Relaxed structures from a DFT study of Sc in place of Al paired with O in place of N at the 180° domain wall on (10-10) in wurtzite AlN

They can include metastable forms and reference structures, such as a clean host or a free molecule. Learned potentials proposed many of the starting structures, and made any amorphous part.

The defect with the wall at one place (Al107N107OSc, charge +1), relaxed in r2SCAN+rVV10:
216
Lattice="9.9454 0 0 0 9.3111 0 -0.0006 1.5534 24.2525" pbc="T T T"
N 2.708 2.241 0.937
Al 4.628 2.242 0.947
N 7.681 2.241 0.94
Al 9.601 2.241 0.949
N 2.708 5.346 0.937
Al 4.628 5.346 0.947
N 7.681 5.346 0.94
Al 9.601 5.347 0.949
N 2.708 8.45 0.937
Al 4.628 8.45 0.947
N 7.681 8.45 0.939
Al 9.601 8.45 0.947
N 0.24 0.69 1.81
Al 2.127 0.69 1.801
N 5.212 0.69 1.81
Al 7.099 0.69 1.802
N 0.24 3.794 1.808
Al 2.127 3.794 1.8
N 5.212 3.794 1.809
Al 7.099 3.794 1.801
N 0.24 6.899 1.809
Al 2.127 6.898 1.8
N 5.212 6.898 1.809
Al 7.099 6.898 1.802
N 2.72 0.688 3.598
Al 4.616 0.689 3.605
N 7.693 0.689 3.599
Al 9.588 0.689 3.605
N 2.72 3.792 3.597
Al 4.616 3.792 3.604
N 7.692 3.792 3.598
Al 9.588 3.792 3.603
N 2.72 6.897 3.597
Al 4.616 6.897 3.605
N 7.692 6.897 3.598
Al 9.588 6.897 3.603
N 0.234 2.241 4.491
Al 2.13 2.24 4.482
N 5.207 2.241 4.493
Al 7.102 2.24 4.484
N 0.234 5.344 4.487
Al 2.13 5.344 4.481
N 5.207 5.344 4.491
Al 7.102 5.344 4.482
N 0.234 8.447 4.492
Al 2.13 8.448 4.483
N 5.207 8.448 4.493
Al 7.102 8.448 4.484
N 2.728 2.238 6.28
Al 4.615 2.239 6.287
N 7.7 2.24 6.282
Al 9.587 2.24 6.285
N 2.729 5.343 6.278
Al 4.615 5.343 6.285
N 7.699 5.343 6.279
Al 9.587 5.343 6.28
N 2.728 8.446 6.281
Al 4.615 8.447 6.288
N 7.7 8.446 6.282
Al 9.587 8.445 6.286
N 0.224 0.687 7.148
Al 2.143 0.687 7.14
Al 7.117 0.687 7.142
N 0.227 3.794 7.145
Al 2.147 3.792 7.138
Al 7.114 3.792 7.14
N 0.227 6.89 7.146
Al 2.147 6.893 7.139
Al 7.114 6.893 7.141
N 5.197 0.688 7.155
N 5.194 3.792 7.153
N 5.194 6.894 7.154
Al 0.319 0.683 9.015
N 2.239 0.685 9.026
Al 5.296 0.686 9.025
N 7.216 0.685 9.028
Al 0.324 3.796 9.01
N 2.243 3.791 9.024
Al 5.293 3.792 9.023
N 7.211 3.793 9.024
Al 0.323 6.882 9.013
N 2.242 6.889 9.026
Al 5.293 6.891 9.024
N 7.212 6.889 9.025
Al 2.828 2.237 9.873
N 4.713 2.239 9.899
Al 7.797 2.243 9.871
N 9.684 2.249 9.874
Al 2.825 5.339 9.883
N 4.712 5.341 9.905
Al 7.795 5.341 9.88
N 9.685 5.336 9.905
Al 2.826 8.443 9.876
N 4.712 8.445 9.899
Al 7.798 8.439 9.873
N 9.685 8.43 9.874
Al 0.352 2.242 11.64
Al 0.348 8.422 11.646
N 2.244 2.235 11.688
Al 5.314 2.246 11.681
N 7.204 2.251 11.681
Al 0.341 5.338 11.686
N 2.232 5.336 11.697
Al 5.314 5.343 11.688
N 7.213 5.341 11.692
N 2.243 8.444 11.69
Al 5.314 8.436 11.681
N 7.203 8.433 11.683
Al 7.778 9.997 12.53
N 9.662 9.991 12.45
Al 2.826 3.786 12.577
N 4.722 3.792 12.593
Al 7.793 3.791 12.573
N 9.7 3.765 12.61
Al 2.826 6.891 12.579
N 4.722 6.892 12.588
Al 7.798 6.893 12.579
N 9.701 6.889 12.593
Al 2.855 9.995 12.567
N 4.758 9.997 12.587
N 2.228 3.776 14.394
Al 5.316 3.812 14.373
N 7.218 3.812 14.378
Al 0.356 3.877 14.37
Al 0.349 6.876 14.383
N 2.245 6.894 14.384
Al 5.311 6.892 14.374
N 7.203 6.893 14.374
Sc 0.267 10.018 14.384
N 2.324 10.007 14.384
Al 5.338 9.997 14.376
N 7.303 10.019 14.389
Al 2.885 2.245 15.282
N 4.778 2.248 15.285
Al 7.693 2.291 15.309
Al 2.831 5.348 15.289
N 4.723 5.345 15.282
N 9.695 5.345 15.297
Al 7.795 5.363 15.287
N 9.661 8.34 15.348
Al 2.858 8.439 15.284
N 4.759 8.45 15.281
Al 7.778 8.415 15.304
O 9.617 2.431 15.395
N 2.225 2.25 17.052
Al 5.315 2.249 17.098
N 7.218 2.255 17.092
Al 0.342 5.365 17.095
N 2.236 5.351 17.074
Al 5.311 5.352 17.079
N 7.211 5.354 17.074
Al 0.349 8.424 17.108
N 2.245 8.45 17.07
Al 5.311 8.451 17.087
N 7.204 8.454 17.088
Al 0.352 2.286 17.171
N 9.697 10.015 17.944
Al 2.828 3.807 17.978
N 4.722 3.799 17.971
Al 7.792 3.817 17.995
N 9.69 3.82 17.992
Al 2.83 6.899 17.982
N 4.723 6.9 17.972
Al 7.795 6.902 17.989
N 9.693 6.895 18
Al 2.826 10.001 17.973
N 4.72 10.009 17.968
Al 7.793 10.001 17.982
Al 0.336 3.81 19.796
N 2.233 3.798 19.759
Al 5.305 3.8 19.778
N 7.203 3.802 19.77
Al 0.337 6.899 19.791
N 2.234 6.902 19.764
Al 5.306 6.902 19.775
N 7.204 6.902 19.769
Al 0.334 10.006 19.776
N 2.23 10.008 19.753
Al 5.307 10.006 19.774
N 7.208 10.007 19.761
Al 2.825 2.246 20.659
N 4.718 2.246 20.656
Al 7.795 2.248 20.663
N 9.691 2.247 20.654
Al 2.825 5.351 20.663
N 4.718 5.351 20.659
Al 7.794 5.353 20.67
N 9.689 5.353 20.672
Al 2.824 8.455 20.659
N 4.718 8.456 20.655
Al 7.794 8.454 20.663
N 9.69 8.459 20.656
N 2.222 2.245 22.442
N 7.195 2.246 22.446
N 2.223 5.349 22.447
N 2.222 8.454 22.442
N 7.195 8.454 22.446
Al 0.335 2.245 22.465
Al 5.308 2.246 22.463
Al 5.307 5.35 22.466
N 7.194 5.35 22.452
Al 0.336 5.351 22.474
Al 0.335 8.456 22.465
Al 5.308 8.454 22.463
Al 2.806 3.796 23.318
N 4.725 3.797 23.317
Al 7.778 3.797 23.321
N 9.697 3.796 23.319
Al 2.806 6.902 23.317
N 4.724 6.902 23.317
Al 7.778 6.903 23.321
N 9.697 6.905 23.32
Al 2.806 10.005 23.317
N 4.725 10.005 23.317
Al 7.778 10.005 23.319
N 9.697 10.006 23.318

The defect with the wall at one place (Al107N107OSc, charge +1), relaxed in r2SCAN+rVV10:
216
Lattice="9.9454 0 0 0 9.3111 0 -0.0006 1.5534 24.2525" pbc="T T T"
N 2.729 2.232 0.934
Al 4.647 2.234 0.933
N 7.698 2.232 0.935
Al 9.617 2.225 0.922
N 2.724 5.34 0.937
Al 4.644 5.34 0.934
N 7.701 5.339 0.935
Al 9.621 5.337 0.924
N 2.729 8.447 0.932
Al 4.647 8.446 0.932
N 7.697 8.445 0.933
Al 9.616 8.45 0.919
N 0.255 0.679 1.814
Al 2.145 0.684 1.789
N 5.228 0.684 1.814
Al 7.115 0.682 1.792
N 0.255 3.773 1.783
Al 2.142 3.782 1.782
N 5.228 3.788 1.808
Al 7.114 3.786 1.785
N 0.256 6.903 1.783
Al 2.143 6.897 1.78
N 5.227 6.893 1.808
Al 7.112 6.892 1.782
Al 9.588 6.897 3.549
N 2.727 0.684 3.601
Al 4.626 0.686 3.596
N 7.708 0.679 3.606
Al 9.599 0.681 3.595
N 2.737 3.776 3.592
Al 4.626 3.779 3.59
N 7.697 3.787 3.599
Al 9.592 3.766 3.555
N 2.736 6.905 3.59
Al 4.626 6.9 3.59
N 7.696 6.889 3.597
N 0.278 5.335 4.359
Al 2.162 5.34 4.438
N 0.239 2.233 4.502
Al 2.143 2.236 4.488
N 5.218 2.235 4.497
Al 7.114 2.234 4.488
N 5.182 5.341 4.496
Al 7.085 5.338 4.476
N 0.24 8.42 4.519
Al 2.147 8.445 4.482
N 5.218 8.446 4.502
Al 7.114 8.44 4.486
N 2.737 2.236 6.283
Al 4.629 2.235 6.283
N 7.695 2.238 6.293
Al 9.591 2.219 6.292
Al 4.602 5.34 6.285
N 7.616 5.35 6.293
N 2.637 5.362 6.297
Sc 9.673 5.361 6.293
N 7.712 8.43 6.303
N 2.721 8.467 6.287
Al 4.624 8.466 6.282
Al 9.584 8.531 6.279
N 0.245 0.688 7.206
Al 2.145 0.706 7.196
N 5.217 0.688 7.191
Al 7.109 0.691 7.197
Al 2.162 3.757 7.213
N 5.181 3.793 7.19
Al 7.082 3.783 7.193
Al 2.247 6.945 7.218
N 5.162 6.903 7.194
Al 7.055 6.899 7.191
N 0.279 3.683 7.258
O 0.322 7.084 7.303
N 2.729 0.697 8.983
Al 4.629 0.696 8.988
N 7.704 0.694 8.983
Al 9.598 0.708 9.004
N 2.736 3.797 8.997
Al 4.628 3.794 8.996
N 7.695 3.793 8.979
Al 9.59 3.767 9.017
N 2.721 6.909 9.001
Al 4.625 6.904 9.007
N 7.715 6.904 8.961
Al 9.588 6.94 9.08
N 0.247 2.239 9.909
Al 2.144 2.245 9.898
N 5.217 2.243 9.881
Al 7.11 2.243 9.891
Al 2.147 5.344 9.891
Al 7.114 5.344 9.881
N 0.242 5.358 9.853
N 5.22 5.352 9.877
N 0.249 8.474 9.901
Al 2.148 8.471 9.904
N 5.218 8.453 9.88
Al 7.111 8.461 9.887
N 2.736 2.245 11.678
Al 4.634 2.245 11.684
N 7.705 2.245 11.673
Al 9.603 2.243 11.7
Al 4.633 5.349 11.682
Al 9.605 5.349 11.685
N 2.731 5.351 11.67
N 7.709 5.351 11.662
N 2.737 8.457 11.678
Al 4.635 8.455 11.687
N 7.707 8.453 11.668
Al 9.603 8.464 11.704
N 0.249 3.802 12.565
Al 2.145 3.797 12.572
N 5.221 3.799 12.564
Al 7.115 3.798 12.568
N 0.249 6.901 12.563
Al 2.145 6.902 12.572
N 5.221 6.9 12.565
Al 7.115 6.9 12.568
N 0.251 10.007 12.581
Al 2.146 10.008 12.579
N 5.222 10.005 12.568
Al 7.114 10.005 12.572
N 2.744 3.797 14.355
Al 4.632 3.797 14.372
N 7.717 3.798 14.351
Al 9.604 3.799 14.374
N 2.744 6.9 14.355
Al 4.632 6.9 14.372
N 7.717 6.9 14.351
Al 9.604 6.9 14.374
N 2.746 10.004 14.361
Al 4.632 10.004 14.375
N 7.717 10.003 14.355
Al 9.603 10.005 14.383
N 0.242 2.248 15.228
Al 2.162 2.246 15.23
N 5.215 2.246 15.226
Al 7.133 2.245 15.226
N 0.242 5.349 15.227
Al 2.162 5.348 15.228
N 5.214 5.348 15.226
Al 7.133 5.348 15.226
N 0.242 8.45 15.228
Al 2.162 8.451 15.23
N 5.215 8.451 15.226
Al 7.133 8.451 15.227
Al 0.339 2.244 17.11
N 2.259 2.243 17.101
Al 5.312 2.243 17.108
N 7.232 2.243 17.099
Al 0.339 5.347 17.109
N 2.259 5.346 17.1
Al 5.312 5.346 17.108
N 7.232 5.346 17.098
Al 0.339 8.449 17.11
N 2.259 8.449 17.101
Al 5.312 8.449 17.109
N 7.232 8.449 17.099
Al 2.841 3.795 17.963
N 4.728 3.795 17.971
Al 7.813 3.795 17.962
N 9.7 3.795 17.971
Al 2.841 6.897 17.964
N 4.728 6.898 17.971
Al 7.813 6.897 17.962
N 9.7 6.897 17.972
Al 2.841 10.001 17.963
N 4.728 10.002 17.97
Al 7.813 10.001 17.961
N 9.7 10.002 17.97
Al 0.352 3.794 19.765
N 2.247 3.793 19.759
Al 5.324 3.793 19.766
N 7.22 3.793 19.759
Al 0.351 6.896 19.766
N 2.247 6.896 19.761
Al 5.324 6.896 19.767
N 7.22 6.896 19.759
Al 0.351 10 19.764
N 2.247 10 19.759
Al 5.324 10 19.766
N 7.22 10 19.758
Al 2.838 2.241 20.643
Al 7.81 2.241 20.642
N 9.706 2.241 20.649
Al 2.838 5.344 20.646
Al 7.81 5.344 20.645
Al 2.837 8.448 20.645
Al 7.81 8.448 20.644
N 4.733 2.241 20.653
N 4.733 5.344 20.655
N 9.706 5.344 20.653
N 4.733 8.448 20.654
N 9.706 8.448 20.652
Al 0.353 2.239 22.441
N 2.24 2.239 22.44
Al 5.325 2.24 22.447
N 7.211 2.239 22.439
Al 0.352 5.341 22.447
N 2.24 5.342 22.444
Al 5.325 5.343 22.45
N 7.212 5.343 22.442
Al 0.352 8.447 22.446
N 2.24 8.447 22.443
Al 5.325 8.446 22.449
N 7.212 8.446 22.442
Al 2.825 3.79 23.302
N 4.745 3.791 23.315
Al 7.793 3.789 23.301
N 9.713 3.787 23.308
Al 2.823 6.895 23.303
N 4.742 6.895 23.317
Al 7.796 6.894 23.301
N 9.715 6.895 23.309
Al 2.825 10 23.301
N 4.745 9.999 23.314
Al 7.792 9.999 23.299
N 9.712 10.001 23.306

The defect with the wall at one place (Al107N107OSc, charge +1), relaxed in r2SCAN+rVV10:
216
Lattice="9.9454 0 0 0 9.3111 0 -0.0006 1.5534 24.2525" pbc="T T T"
N 2.712 2.24 0.935
Al 4.631 2.24 0.94
N 7.684 2.24 0.937
Al 9.604 2.24 0.939
N 2.712 5.344 0.936
Al 4.631 5.345 0.941
N 7.684 5.345 0.937
Al 9.604 5.345 0.94
N 2.712 8.447 0.937
Al 4.631 8.448 0.942
N 7.684 8.447 0.938
Al 9.604 8.447 0.942
N 0.243 0.689 1.806
Al 2.13 0.688 1.795
N 5.215 0.689 1.808
Al 7.102 0.688 1.796
N 0.243 3.792 1.803
Al 2.13 3.792 1.793
N 5.215 3.792 1.807
Al 7.102 3.792 1.794
N 0.243 6.895 1.808
Al 2.13 6.895 1.795
N 5.215 6.896 1.809
Al 7.102 6.896 1.797
N 2.723 0.687 3.597
Al 4.619 0.687 3.599
N 7.696 0.687 3.598
Al 9.592 0.687 3.597
N 2.724 3.791 3.594
Al 4.619 3.791 3.597
N 7.695 3.791 3.595
Al 9.59 3.791 3.591
N 2.723 6.893 3.597
Al 4.619 6.894 3.6
N 7.696 6.894 3.598
Al 9.592 6.893 3.598
N 0.237 2.242 4.484
Al 2.133 2.241 4.475
N 5.209 2.24 4.491
Al 7.104 2.24 4.476
N 0.237 5.338 4.486
Al 2.133 5.34 4.477
N 5.209 5.341 4.492
Al 7.104 5.341 4.477
N 0.235 8.446 4.488
Al 2.131 8.446 4.475
N 5.211 8.446 4.491
Al 7.107 8.446 4.479
N 2.732 2.243 6.278
Al 4.617 2.242 6.281
N 7.701 2.239 6.278
Al 9.588 2.241 6.27
N 2.731 5.335 6.28
Al 4.617 5.338 6.282
N 7.702 5.34 6.279
Al 9.589 5.334 6.273
N 2.732 8.444 6.275
Al 4.618 8.445 6.28
N 7.703 8.445 6.286
Al 9.592 8.443 6.28
N 0.238 0.696 7.126
Al 2.158 0.687 7.127
Al 7.111 0.69 7.133
Al 2.143 3.788 7.143
Al 7.119 3.789 7.14
N 0.238 6.881 7.128
Al 2.156 6.891 7.13
Al 7.112 6.89 7.136
N 5.192 0.688 7.152
N 0.22 3.785 7.159
N 5.2 3.789 7.158
N 5.193 6.892 7.152
Al 0.33 0.692 8.979
N 2.248 0.683 9.023
Al 5.292 0.695 9.02
N 7.204 0.701 9.023
Al 0.318 3.785 9.026
N 2.233 3.784 9.036
Al 5.297 3.792 9.026
N 7.222 3.789 9.03
Al 0.325 6.87 8.985
N 2.247 6.893 9.025
Al 5.292 6.884 9.02
N 7.203 6.881 9.024
Al 7.777 8.446 9.835
N 9.647 8.441 9.759
Al 2.824 2.234 9.884
N 4.71 2.241 9.909
Al 7.792 2.24 9.883
N 9.688 2.214 9.929
Al 2.824 5.339 9.886
N 4.709 5.339 9.904
Al 7.796 5.341 9.888
N 9.689 5.339 9.911
Al 2.852 8.443 9.872
N 4.743 8.446 9.904
N 2.224 2.224 11.707
Al 0.355 2.325 11.689
Al 5.314 2.26 11.69
N 7.214 2.261 11.693
Al 0.347 5.324 11.702
N 2.241 5.343 11.697
Al 5.309 5.34 11.691
N 7.199 5.341 11.689
Al 5.336 8.446 11.693
Sc 0.263 8.467 11.697
N 2.318 8.455 11.696
N 7.299 8.467 11.701
Al 2.826 3.796 12.6
N 4.719 3.793 12.595
Al 7.79 3.812 12.6
N 9.691 3.793 12.611
Al 2.853 6.888 12.596
N 4.754 6.899 12.593
Al 7.773 6.863 12.616
Al 2.879 10.004 12.594
N 4.774 10.008 12.597
Al 7.689 10.05 12.621
O 9.615 0.878 12.707
N 9.658 6.79 12.661
Al 0.339 3.813 14.409
N 2.233 3.799 14.386
Al 5.309 3.801 14.393
N 7.208 3.802 14.387
Al 0.347 6.873 14.422
N 2.242 6.898 14.382
Al 5.309 6.899 14.4
N 7.201 6.903 14.4
N 2.222 10.009 14.365
Al 5.313 10.009 14.411
N 7.216 10.015 14.405
Al 0.35 10.045 14.484
N 4.719 2.247 15.284
Al 2.826 2.255 15.291
Al 7.789 2.265 15.308
N 9.688 2.268 15.304
Al 2.827 5.348 15.295
N 4.721 5.348 15.284
N 9.691 5.344 15.312
Al 7.793 5.351 15.302
Al 2.823 8.45 15.286
Al 7.79 8.449 15.295
N 4.718 8.458 15.281
N 9.695 8.464 15.257
N 2.232 2.247 17.071
Al 5.304 2.249 17.089
Al 0.336 2.258 17.107
N 7.202 2.251 17.082
Al 0.337 5.348 17.102
N 2.233 5.35 17.076
Al 5.306 5.35 17.086
N 7.202 5.35 17.081
Al 0.334 8.455 17.087
N 2.229 8.456 17.065
Al 5.307 8.454 17.085
N 7.207 8.456 17.074
Al 2.822 3.799 17.98
N 4.717 3.799 17.972
Al 7.79 3.802 17.987
N 9.688 3.801 17.984
Al 2.821 6.903 17.976
N 4.717 6.904 17.968
Al 7.791 6.902 17.98
N 9.689 6.907 17.968
Al 2.821 10.005 17.976
N 4.718 10.005 17.968
Al 7.791 10.008 17.98
N 9.69 10.007 17.966
Al 0.332 3.799 19.78
N 2.23 3.797 19.762
Al 5.303 3.798 19.773
N 7.201 3.798 19.767
Al 0.332 6.904 19.772
N 2.23 6.903 19.759
Al 5.304 6.902 19.77
N 7.202 6.902 19.762
Al 0.332 10.005 19.771
N 2.23 10.005 19.758
Al 5.304 10.005 19.77
N 7.203 10.005 19.762
Al 2.822 2.245 20.657
N 4.716 2.245 20.656
Al 7.794 2.245 20.659
N 9.689 2.244 20.657
Al 2.822 5.35 20.656
N 4.716 5.351 20.655
Al 7.794 5.351 20.659
N 9.689 5.353 20.657
Al 2.822 8.453 20.656
N 4.716 8.454 20.655
Al 7.794 8.454 20.658
N 9.689 8.454 20.656
N 2.223 2.244 22.444
N 7.195 2.244 22.446
N 2.223 5.348 22.444
N 7.195 5.349 22.446
N 2.223 8.452 22.443
N 7.196 8.452 22.445
Al 0.336 2.243 22.459
Al 5.308 2.244 22.458
Al 0.336 5.349 22.459
Al 5.308 5.349 22.458
Al 0.336 8.452 22.458
Al 5.308 8.452 22.458
Al 2.808 3.796 23.312
N 4.727 3.796 23.315
Al 7.779 3.796 23.313
N 9.699 3.796 23.314
Al 2.808 6.9 23.312
N 4.727 6.9 23.315
Al 7.78 6.9 23.314
N 9.699 6.901 23.315
Al 2.808 10.003 23.313
N 4.727 10.003 23.316
Al 7.78 10.003 23.314
N 9.699 10.003 23.317

The defect with the wall at one place (Al107N107OSc, charge +1), relaxed in r2SCAN+rVV10:
216
Lattice="9.9454 0 0 0 9.3111 0 -0.0006 1.5534 24.2525" pbc="T T T"
N 2.714 2.239 0.936
Al 4.633 2.24 0.941
N 7.686 2.239 0.936
Al 9.606 2.239 0.938
N 2.714 5.343 0.937
Al 4.633 5.344 0.941
N 7.686 5.343 0.937
Al 9.606 5.344 0.938
N 2.714 8.446 0.938
Al 4.633 8.447 0.942
N 7.686 8.446 0.938
Al 9.606 8.446 0.94
N 0.246 0.688 1.805
Al 2.133 0.687 1.796
N 5.218 0.688 1.809
Al 7.105 0.687 1.796
N 0.246 3.791 1.801
Al 2.133 3.791 1.795
N 5.218 3.791 1.808
Al 7.104 3.791 1.794
N 0.246 6.894 1.806
Al 2.133 6.894 1.797
N 5.218 6.895 1.809
Al 7.105 6.895 1.797
N 2.727 0.685 3.597
Al 4.622 0.686 3.599
N 7.7 0.686 3.597
Al 9.595 0.686 3.594
N 2.728 3.789 3.595
Al 4.622 3.789 3.598
N 7.699 3.789 3.594
Al 9.593 3.789 3.587
N 2.727 6.892 3.598
Al 4.622 6.893 3.599
N 7.7 6.892 3.597
Al 9.595 6.891 3.595
N 0.242 2.241 4.481
Al 2.141 2.238 4.481
N 5.214 2.237 4.493
Al 7.111 2.238 4.48
N 0.242 5.335 4.482
Al 2.141 5.338 4.482
N 5.214 5.341 4.494
Al 7.111 5.34 4.481
N 0.242 8.444 4.483
Al 2.14 8.444 4.481
N 5.215 8.445 4.493
Al 7.113 8.444 4.482
N 2.731 2.238 6.282
Al 4.627 2.237 6.279
N 7.699 2.239 6.28
Al 9.597 2.243 6.26
N 2.73 5.334 6.284
Al 4.627 5.339 6.28
N 7.7 5.336 6.281
Al 9.598 5.327 6.263
N 2.729 8.442 6.283
Al 4.627 8.443 6.279
N 7.704 8.443 6.284
Al 9.604 8.44 6.266
N 0.249 0.696 7.145
N 0.246 6.874 7.146
Al 2.144 0.685 7.157
N 5.214 0.683 7.183
Al 7.106 0.686 7.154
N 0.24 3.782 7.184
Al 2.137 3.785 7.167
N 5.213 3.787 7.184
Al 7.107 3.788 7.165
Al 2.141 6.887 7.159
N 5.215 6.893 7.182
Al 7.108 6.889 7.158
Al 9.592 0.695 8.91
Al 9.595 6.857 8.918
N 2.745 0.684 8.966
Al 4.634 0.683 8.975
N 7.71 0.693 8.958
N 2.727 3.779 8.976
Al 4.617 3.787 8.97
N 7.708 3.789 8.971
Al 9.592 3.784 8.972
N 2.745 6.888 8.966
Al 4.632 6.891 8.974
N 7.71 6.883 8.963
N 0.246 8.433 9.698
Al 2.156 2.224 9.834
N 5.202 2.238 9.848
Al 7.12 2.241 9.823
N 0.233 5.334 9.848
Al 2.158 5.34 9.833
N 5.195 5.337 9.844
Al 7.114 5.338 9.831
Al 2.158 8.44 9.808
Al 7.151 8.445 9.811
N 0.219 2.212 9.866
N 5.24 8.443 9.859
N 2.227 2.233 11.735
Al 0.337 2.326 11.719
Al 5.297 2.26 11.715
N 7.224 2.263 11.713
Al 0.337 5.32 11.726
N 2.253 5.345 11.72
Al 5.282 5.344 11.716
N 7.196 5.343 11.715
Al 5.328 8.449 11.721
Sc 0.146 8.466 11.697
N 2.255 8.463 11.7
N 7.355 8.472 11.722
Al 2.827 3.799 12.597
N 4.709 3.794 12.598
Al 7.79 3.814 12.595
N 9.678 3.796 12.615
Al 2.828 6.906 12.579
N 4.731 6.91 12.592
Al 7.774 6.851 12.624
Al 2.855 9.997 12.578
N 4.752 10.003 12.595
Al 7.695 10.064 12.631
O 9.605 0.897 12.721
N 9.646 6.771 12.671
Al 0.335 3.816 14.415
N 2.227 3.802 14.387
Al 5.307 3.802 14.398
N 7.204 3.804 14.388
Al 0.346 6.873 14.425
N 2.238 6.902 14.38
Al 5.297 6.902 14.404
N 7.189 6.904 14.403
N 2.221 10.011 14.366
Al 5.301 10.01 14.415
N 7.204 10.017 14.409
Al 0.353 10.047 14.491
N 4.714 2.25 15.284
Al 2.82 2.258 15.289
Al 7.783 2.267 15.311
N 9.683 2.269 15.308
N 4.714 5.35 15.284
N 9.685 5.346 15.316
Al 2.82 5.351 15.292
Al 7.786 5.352 15.304
Al 2.816 8.451 15.285
N 4.711 8.46 15.283
Al 7.782 8.45 15.296
N 9.688 8.465 15.255
N 2.228 2.248 17.072
Al 0.333 2.26 17.109
Al 5.3 2.25 17.09
N 7.197 2.252 17.085
Al 0.333 5.349 17.104
N 2.229 5.352 17.076
Al 5.301 5.351 17.087
N 7.197 5.351 17.083
Al 0.329 8.455 17.087
N 2.224 8.457 17.066
Al 5.303 8.456 17.087
N 7.203 8.457 17.076
Al 2.818 3.801 17.98
N 4.713 3.8 17.972
Al 7.787 3.803 17.989
N 9.684 3.803 17.986
Al 2.817 6.905 17.976
N 4.713 6.905 17.969
Al 7.787 6.903 17.981
N 9.685 6.908 17.969
Al 2.817 10.007 17.976
N 4.713 10.007 17.969
Al 7.788 10.009 17.981
N 9.686 10.008 17.967
Al 0.33 3.799 19.781
N 2.228 3.798 19.763
Al 5.301 3.799 19.773
N 7.199 3.799 19.769
Al 0.329 6.905 19.772
N 2.227 6.903 19.759
Al 5.301 6.902 19.771
N 7.2 6.903 19.764
Al 0.329 10.005 19.772
N 2.227 10.005 19.759
Al 5.302 10.006 19.771
N 7.2 10.006 19.763
Al 2.821 2.245 20.657
N 4.715 2.246 20.656
Al 7.792 2.246 20.66
N 9.687 2.244 20.658
Al 2.82 5.351 20.656
N 4.714 5.351 20.656
Al 7.792 5.351 20.66
N 9.687 5.353 20.658
Al 2.821 8.454 20.656
N 4.715 8.454 20.656
Al 7.792 8.454 20.658
N 9.687 8.455 20.656
N 2.223 2.244 22.445
N 7.195 2.244 22.446
N 2.223 5.348 22.445
N 7.195 5.348 22.447
N 2.223 8.452 22.444
N 7.195 8.452 22.445
Al 0.336 2.243 22.459
Al 5.308 2.244 22.458
Al 0.336 5.349 22.459
Al 5.308 5.349 22.458
Al 0.336 8.452 22.458
Al 5.308 8.452 22.458
Al 2.808 3.796 23.313
N 4.727 3.796 23.315
Al 7.78 3.796 23.313
N 9.699 3.796 23.313
Al 2.808 6.9 23.313
N 4.727 6.9 23.316
Al 7.78 6.9 23.314
N 9.699 6.901 23.314
Al 2.808 10.003 23.314
N 4.727 10.003 23.316
Al 7.78 10.003 23.314
N 9.699 10.003 23.316
